Relaxed surfaces of Al5Mn7Ni4 (P-43m)

Miller indices refer to the conventional cell with roughly a = 5.8 Å. A slab's termination, or an adsorbate's site, needn't be the most stable one. Unless it was free, the lattice is the bulk crystal's, which may come from another functional.

A (110) slab (15 Al, 21 Mn and 12 Ni atoms, net moment 8.2 μB), relaxed in r2SCAN with the first 16 atoms held:
48
Lattice="5.9095 0 0 0 8.3574 0 0 0 24.7744" pbc="T T F"
Ni 1.511 0 11.319
Mn 4.45 4.179 11.341
Mn 4.45 0 11.391
Mn 0 2.089 11.366
Al 2.955 2.089 11.366
Ni 1.511 4.179 11.414
Mn 0 6.268 11.366
Al 2.955 6.268 11.366
Al 0 0 13.456
Mn 2.955 0 13.456
Mn 1.46 2.064 13.456
Ni 4.398 2.137 13.456
Al 0 4.179 13.456
Al 2.955 4.179 13.456
Ni 4.398 6.22 13.456
Mn 1.46 6.293 13.456
Mn 4.356 0 7.057
Mn 0.01 2.059 7.148
Al 2.85 2.133 7.085
Mn 4.473 4.179 7.053
Al 2.85 6.225 7.085
Mn 0.01 6.298 7.148
Ni 1.593 0 7.433
Ni 1.457 4.179 7.377
Al 2.99 0 9.318
Al 5.868 0 9.256
Ni 4.4 2.044 9.289
Mn 1.46 2.11 9.251
Mn 3.004 4.179 9.26
Al 5.859 4.179 9.27
Mn 1.46 6.248 9.251
Ni 4.4 6.313 9.289
Ni 1.483 0 15.546
Mn 4.441 0 15.522
Ni 1.526 4.179 15.476
Mn 0.04 2.102 15.551
Al 2.912 2.07 15.552
Mn 4.422 4.179 15.603
Mn 0.04 6.256 15.551
Al 2.912 6.287 15.552
Ni 4.405 2.05 17.457
Ni 4.405 6.307 17.457
Al 5.827 0 17.665
Mn 2.945 4.179 17.686
Al 5.837 4.179 17.696
Al 3.051 0 17.754
Mn 1.473 2.062 17.751
Mn 1.473 6.296 17.751

A (100) slab (10 Al, 14 Mn and 8 Ni atoms, net moment 5.8 μB), relaxed in r2SCAN with the first 16 atoms held:
32
Lattice="5.9095 0 0 0 5.9095 0 0 0 24.6393" pbc="T T F"
Mn 0 0 10.095
Al 2.955 0 10.095
Al 0 2.955 10.095
Al 2.955 2.955 10.095
Ni 4.398 1.511 11.538
Ni 1.511 4.398 11.538
Mn 1.46 1.46 11.59
Mn 4.45 4.45 11.59
Al 0 0 13.05
Mn 2.955 0 13.05
Mn 0 2.955 13.05
Al 2.955 2.955 13.05
Mn 4.45 1.46 14.509
Mn 1.46 4.45 14.509
Ni 1.511 1.511 14.561
Ni 4.398 4.398 14.561
Mn 2.955 0 7.066
Mn 0 2.955 7.066
Al 0 0 7.16
Al 2.955 2.955 7.163
Ni 1.509 1.509 8.65
Mn 4.448 1.462 8.601
Mn 1.462 4.448 8.601
Ni 4.4 4.4 8.65
Mn 0 0 16.043
Al 2.955 0 16.035
Al 0 2.955 16.035
Al 2.955 2.955 16.032
Ni 4.379 1.53 17.247
Ni 1.53 4.379 17.247
Mn 1.46 1.46 17.732
Mn 4.449 4.449 17.732

A (210) slab (20 Al, 28 Mn and 16 Ni atoms, net moment 10.2 μB), relaxed in r2SCAN with the first 24 atoms held:
64
Lattice="5.9095 0 0 0 13.2141 0 0 0 24.8513" pbc="T T F"
Ni 4.398 4.67 10.459
Mn 4.45 11.224 10.467
Mn 0 0 11.104
Al 2.955 0 11.104
Al 0 6.607 11.104
Al 2.955 6.607 11.104
Mn 4.45 1.99 11.741
Ni 4.398 8.544 11.75
Ni 1.511 1.967 11.81
Mn 1.46 8.613 11.773
Mn 0 3.964 12.426
Al 2.955 3.964 12.426
Al 0 10.571 12.426
Mn 2.955 10.571 12.426
Ni 1.511 5.961 13.041
Mn 4.45 5.938 13.11
Mn 1.46 12.53 13.078
Ni 4.398 12.599 13.101
Al 0 1.321 13.747
Al 2.955 1.321 13.747
Mn 0 7.928 13.747
Al 2.955 7.928 13.747
Ni 4.398 3.258 14.393
Mn 4.45 9.918 14.384
Mn 5.894 1.241 7.142
Al 2.965 1.346 7.253
Mn 4.504 3.366 7.646
Mn 1.358 9.451 7.682
Ni 1.465 3.189 7.981
Ni 4.353 9.968 8.111
Al 2.89 11.831 8.334
Mn 0.042 5.325 8.403
Al 2.887 5.292 8.38
Al 0.007 11.787 8.396
Mn 4.483 7.425 8.873
Ni 4.42 0.523 9.117
Mn 1.442 0.597 9.111
Ni 1.548 7.239 9.281
Mn 3.013 2.606 9.772
Al 5.871 2.6 9.769
Mn 0.049 9.273 9.848
Al 2.893 9.283 9.835
Mn 1.464 4.581 10.392
Ni 1.498 11.304 10.477
Ni 1.509 9.898 14.408
Mn 1.422 3.336 14.5
Mn 2.993 5.268 14.955
Al 5.798 5.315 15.139
Mn 0.053 11.914 15.069
Al 2.924 11.903 15.056
Ni 1.507 0.783 15.668
Ni 4.39 7.343 15.658
Mn 4.41 0.705 15.759
Mn 1.571 7.154 15.978
Al 5.871 9.24 16.394
Al 2.954 2.737 16.534
Al 3.092 9.209 16.521
Mn 5.814 2.743 16.594
Ni 1.522 4.664 16.755
Ni 4.39 11.283 16.856
Mn 4.029 5.264 17.222
Mn 1.551 11.15 17.154
Al 0.047 13.175 17.598
Mn 2.937 0.063 17.711

A (111) slab (15 Al, 21 Mn and 12 Ni atoms, net moment 6.9 μB), relaxed in r2SCAN with the first 21 atoms held:
48
Lattice="8.3574 0 0 4.1787 7.2377 0 0 0 23.6932" pbc="T T F"
Mn 4.179 2.413 9.729
Al 0 0 10.552
Mn 4.179 0 10.552
Mn 2.089 3.619 10.552
Mn 6.268 3.619 10.552
Ni 2.042 1.179 11.385
Ni 6.316 1.179 11.385
Ni 4.179 4.88 11.385
Ni 8.357 4.825 11.463
Al 4.179 2.413 12.258
Al 8.357 2.413 12.258
Al 6.268 6.031 12.258
Al 10.447 6.031 12.258
Mn 0 0 13.141
Mn 4.179 0.029 13.101
Mn 2.114 3.604 13.101
Mn 6.243 3.604 13.101
Mn 2.089 1.206 13.964
Mn 6.268 1.206 13.964
Mn 4.179 4.825 13.964
Al 8.357 4.825 13.964
Mn 8.357 2.323 7.082
Mn 6.191 6.076 7.082
Mn 10.524 6.076 7.082
Al 4.179 2.413 7.182
Ni 4.179 0.033 8.12
Ni 2.118 3.602 8.12
Ni 6.239 3.602 8.12
Ni 0 0 8.213
Al 8.357 4.825 8.341
Al 2.105 1.215 8.63
Al 6.253 1.215 8.63
Al 4.179 4.807 8.63
Mn 8.357 2.491 9.618
Mn 6.336 5.992 9.618
Mn 10.379 5.992 9.618
Ni 4.179 2.413 14.861
Ni 8.357 2.458 14.948
Ni 6.307 6.009 14.948
Ni 10.407 6.009 14.948
Al 0 0 15.603
Al 4.179 0.02 15.612
Al 2.106 3.609 15.612
Al 6.251 3.609 15.612
Mn 2.08 1.201 16.509
Mn 6.278 1.201 16.509
Mn 4.179 4.836 16.509
Mn 8.357 4.825 16.576
